Relaxed point defects in SnThI6 (P-31c)

Each is one defect in a periodic cell, named by the atoms that it adds and removes. Nearby atoms may have rearranged, and its site needn't be the most stable one. Unless it was free, the lattice is the bulk crystal's, which may come from another functional.

Te in place of one I atom (I35Sn6TeTh6, charge -1), loosely relaxed in r2SCAN+rVV10:
48
Lattice="11.3578 6.5575 0 0 13.1149 0 0 0 13.9951" pbc="T T T"
Sn 3.828 6.544 0.011
Sn 11.337 6.549 0
Sn 7.444 13.391 0.231
I 6.286 10.818 1.746
I 2.593 13.141 1.749
I 10.132 17.365 1.738
I 2.527 4.247 1.76
I 6.402 6.635 1.769
I 2.429 8.781 1.764
I 9.987 8.799 1.764
I 10.24 13.176 1.786
Te 6.131 15.344 1.783
Th 7.528 17.368 3.405
Th 0.007 4.374 3.493
Th 3.794 10.918 3.49
I 1.354 2.23 5.238
I 5.025 4.269 5.239
I 1.187 6.599 5.25
I 8.746 6.557 5.185
I 5.157 8.792 5.238
I 1.267 10.796 5.222
I 8.832 10.818 5.226
I 4.951 13.159 5.224
I 8.954 15.355 5.278
Sn 11.298 6.543 6.944
Sn 3.825 6.537 7.003
Sn 7.578 13.132 6.974
I 10.103 8.833 8.716
I 6.216 10.861 8.729
I 6.304 15.417 8.747
I 2.427 4.329 8.756
I 6.418 6.496 8.774
I 2.518 8.861 8.763
I 2.6 13.071 8.759
I 10.179 13.066 8.771
I 9.997 17.439 8.752
Th 7.597 8.776 10.508
Th 3.781 15.289 10.501
Th 11.356 15.311 10.507
I 1.259 2.31 12.232
I 5.154 4.304 12.236
I 1.163 6.517 12.244
I 8.733 6.497 12.229
I 5.042 8.835 12.228
I 8.926 10.829 12.198
I 1.383 10.895 12.227
I 4.969 13.071 12.216
I 8.851 15.467 12.22

Te in place of one I atom (I35Sn6TeTh6, charge +1), loosely relaxed in r2SCAN+rVV10:
48
Lattice="11.3578 6.5575 0 0 13.1149 0 0 0 13.9951" pbc="T T T"
Sn 3.84 6.628 0.044
Sn 7.554 13.002 0.05
Te 6.754 15.843 0.91
I 2.372 4.356 1.695
I 10.426 17.366 1.65
I 2.432 8.746 1.828
I 9.948 8.773 1.829
I 2.661 13.165 1.827
I 10.118 13.181 1.822
I 6.329 6.605 2.032
I 6.329 10.898 1.988
I 5.372 15.685 3.346
Th 7.97 17.452 3.35
Th 3.716 10.882 3.609
Th 11.306 10.932 3.562
I 1.424 2.261 5.245
I 1.109 6.645 5.285
I 8.653 6.581 5.316
I 1.168 10.785 5.307
I 8.811 10.776 5.342
I 8.969 15.382 5.344
I 5.078 8.772 5.384
I 4.756 12.901 5.674
Sn 11.329 6.607 7.022
Sn 7.549 13.07 7.102
Sn 3.63 6.62 7.169
I 6.22 15.517 8.615
I 2.246 4.329 8.759
I 6.369 6.589 8.777
I 2.566 8.861 8.788
I 10.078 8.851 8.791
I 9.98 17.488 8.826
I 6.218 10.939 8.901
I 2.462 13.057 8.91
I 10.168 13.123 8.879
Th 3.755 2.248 10.466
Th 7.592 8.751 10.59
Th 11.326 15.378 10.582
I 5.038 4.57 11.977
I 9.063 10.831 12.245
I 4.92 13.163 12.243
I 8.674 15.436 12.233
I 1.284 2.462 12.288
I 1.166 6.623 12.325
I 1.395 10.921 12.259
I 8.732 6.506 12.37
I 5.103 8.979 12.396
Sn 0.079 0.186 13.958

Te in place of one I atom (I35Sn6TeTh6, charge +3), loosely relaxed in r2SCAN+rVV10:
48
Lattice="11.3578 6.5575 0 0 13.1149 0 0 0 13.9951" pbc="T T T"
Sn 3.708 6.675 0.052
Sn 7.544 12.967 0.084
Te 6.578 15.799 0.645
I 10.372 17.282 1.542
I 2.442 4.382 1.782
I 2.417 8.792 1.813
I 9.983 8.785 1.832
I 2.602 13.183 1.821
I 10.029 13.174 1.812
I 6.268 6.462 2.006
I 6.393 10.977 1.972
I 5.486 15.382 3.15
Th 7.972 17.398 3.296
Th 3.668 10.945 3.617
Th 11.317 10.913 3.606
I 8.639 6.532 5.241
I 1.068 6.729 5.229
I 5.11 8.804 5.292
I 1.141 10.883 5.311
I 8.931 15.39 5.349
I 1.456 2.366 5.384
I 8.833 10.747 5.4
I 4.796 12.983 5.632
Sn 3.618 6.665 7.058
Sn 11.278 6.676 7.061
Sn 7.632 13.05 7.151
I 2.613 8.878 8.724
I 6.238 15.5 8.674
I 10.265 13.086 8.819
I 9.955 17.511 8.804
I 6.262 6.572 8.863
I 6.186 10.939 8.888
I 2.489 13.054 8.877
I 2.435 4.449 8.97
I 10.075 8.934 8.957
Th 0.017 8.843 10.503
Th 3.789 15.28 10.476
Th 7.502 8.75 10.588
I 8.709 15.255 12.094
I 5.209 4.457 12.179
I 1.406 10.93 12.229
I 1.323 2.454 12.316
I 1.149 6.626 12.326
I 4.977 13.065 12.321
I 8.709 6.55 12.364
I 8.912 11.027 12.38
I 5.114 9.012 12.496
Sn 0.063 0.166 13.921

Te in place of one I atom (I35Sn6TeTh6, atomic moments summing to 0.6 μB), loosely relaxed in r2SCAN+rVV10:
48
Lattice="11.3578 6.5575 0 0 13.1149 0 0 0 13.9951" pbc="T T T"
Sn 7.447 13.275 0.208
I 2.487 4.254 1.743
I 6.413 6.564 1.745
I 2.442 8.786 1.718
I 6.334 10.829 1.722
I 2.56 13.124 1.707
I 10.038 17.312 1.684
I 9.993 8.78 1.751
I 10.177 13.152 1.765
Te 6.04 15.263 1.908
Th 3.777 10.926 3.448
Th 11.342 10.916 3.497
Th 7.607 17.476 3.522
I 5.054 13.271 5.015
I 1.368 2.242 5.24
I 5.06 4.263 5.22
I 1.186 6.601 5.207
I 8.754 6.625 5.228
I 5.144 8.832 5.212
I 1.293 10.847 5.212
I 8.826 10.822 5.245
I 8.973 15.35 5.254
Sn 3.811 6.556 6.993
Sn 11.355 6.58 7.007
Sn 7.593 13.127 7.014
I 2.523 8.821 8.729
I 6.2 10.875 8.715
I 10.183 13.045 8.748
I 2.65 13.062 8.728
I 10.012 17.427 8.725
I 2.484 4.34 8.793
I 6.398 6.511 8.78
I 10.116 8.859 8.751
I 6.315 15.424 8.761
Th 0 8.742 10.487
Th 7.584 8.787 10.503
Th 3.802 15.27 10.519
I 1.245 2.283 12.222
I 1.168 6.495 12.232
I 8.722 6.492 12.197
I 5.03 8.818 12.22
I 1.376 10.879 12.198
I 8.872 10.873 12.221
I 4.948 13.017 12.22
I 8.858 15.398 12.19
I 5.212 4.158 12.396
Sn 11.313 6.544 13.941
Sn 3.796 6.524 13.975

Te in place of one I atom (I35Sn6TeTh6, charge +2, atomic moments summing to 0.7 μB), loosely relaxed in r2SCAN+rVV10:
48
Lattice="11.3578 6.5575 0 0 13.1149 0 0 0 13.9951" pbc="T T T"
Sn 3.775 6.643 0.022
Sn 7.518 12.927 0.059
Te 6.752 15.838 0.796
I 10.442 17.342 1.635
I 2.384 4.374 1.716
I 2.432 8.756 1.828
I 9.972 8.777 1.826
I 2.661 13.181 1.824
I 10.06 13.171 1.807
I 6.352 10.872 1.946
I 6.352 6.523 1.959
I 5.422 15.61 3.22
Th 8.008 17.459 3.346
Th 3.7 10.905 3.605
Th 11.304 10.932 3.579
I 1.436 2.297 5.278
I 8.646 6.58 5.308
I 1.074 6.684 5.271
I 5.104 8.786 5.33
I 1.174 10.827 5.325
I 8.951 15.392 5.349
I 8.806 10.77 5.351
I 4.796 12.952 5.62
Sn 11.333 6.636 7.044
Sn 3.624 6.638 7.118
Sn 7.578 13.063 7.122
I 6.231 15.504 8.651
I 2.304 4.376 8.818
I 6.324 6.578 8.815
I 2.589 8.862 8.769
I 10.069 8.901 8.846
I 9.984 17.508 8.814
I 6.199 10.945 8.891
I 2.499 13.051 8.882
I 10.193 13.113 8.874
Th 3.761 2.23 10.466
Th 7.551 8.75 10.575
Th 11.352 15.395 10.551
I 5.09 4.519 12.057
I 1.408 10.925 12.248
I 8.693 15.371 12.187
I 1.263 2.458 12.267
I 1.168 6.617 12.313
I 8.981 10.945 12.318
I 4.923 13.135 12.291
I 8.743 6.536 12.352
I 5.098 8.993 12.41
Sn 0.088 0.184 13.947
